Relaxed crystal structures

VSi2 (P6422), relaxed in revTPSS:
{"group": "P6_422", "cell": {"a": 4.52, "c": 6.318}, "sites": [["V", "3c", 0.5, 0, 0], ["Si", "6i", 0.1629, 0.3258, 0]]}

Ti13Co8Al9 (R3m), relaxed in r2SCAN:
{"group": "R3m", "cell": {"a": 8.414, "c": 20.676}, "sites": [["Ti", "3a", 0, 0, 0], ["Ti", "9b", 0.123, 0.877, 0.3389], ["Ti", "9b", 0.1369, 0.8631, 0.6882], ["Ti", "9b", 0.1736, 0.8264, 0.8269], ["Ti", "9b", 0.2054, 0.7946, 0.2155], ["Co", "3a", 0, 0, 0.1204], ["Co", "3a", 0, 0, 0.6235], ["Co", "9b", 0.1658, 0.8342, 0.9534], ["Co", "9b", 0.1688, 0.8312, 0.4542], ["Al", "3a", 0, 0, 0.2386], ["Al", "3a", 0, 0, 0.4486], ["Al", "3a", 0, 0, 0.7792], ["Al", "9b", 0.1585, 0.8415, 0.0806], ["Al", "9b", 0.215, 0.785, 0.5666]]}

V2FeB2 (P4/mbm), relaxed in r2SCAN:
{"group": "P4/mbm", "cell": {"a": 5.56, "c": 3.032}, "sites": [["V", "4g", 0.178, 0.678, 0], ["Fe", "2b", 0, 0, 0.5], ["B", "4h", 0.3879, 0.8879, 0.5]]}

Fe13Ga3 (Pm-3m), relaxed in r2SCAN:
{"group": "Pm-3m", "cell": {"a": 5.776}, "sites": [["Fe", "1a", 0, 0, 0], ["Fe", "1b", 0.5, 0.5, 0.5], ["Fe", "3d", 0.5, 0, 0], ["Fe", "8g", 0.2449, 0.2449, 0.2449], ["Ga", "3c", 0, 0.5, 0.5]]}
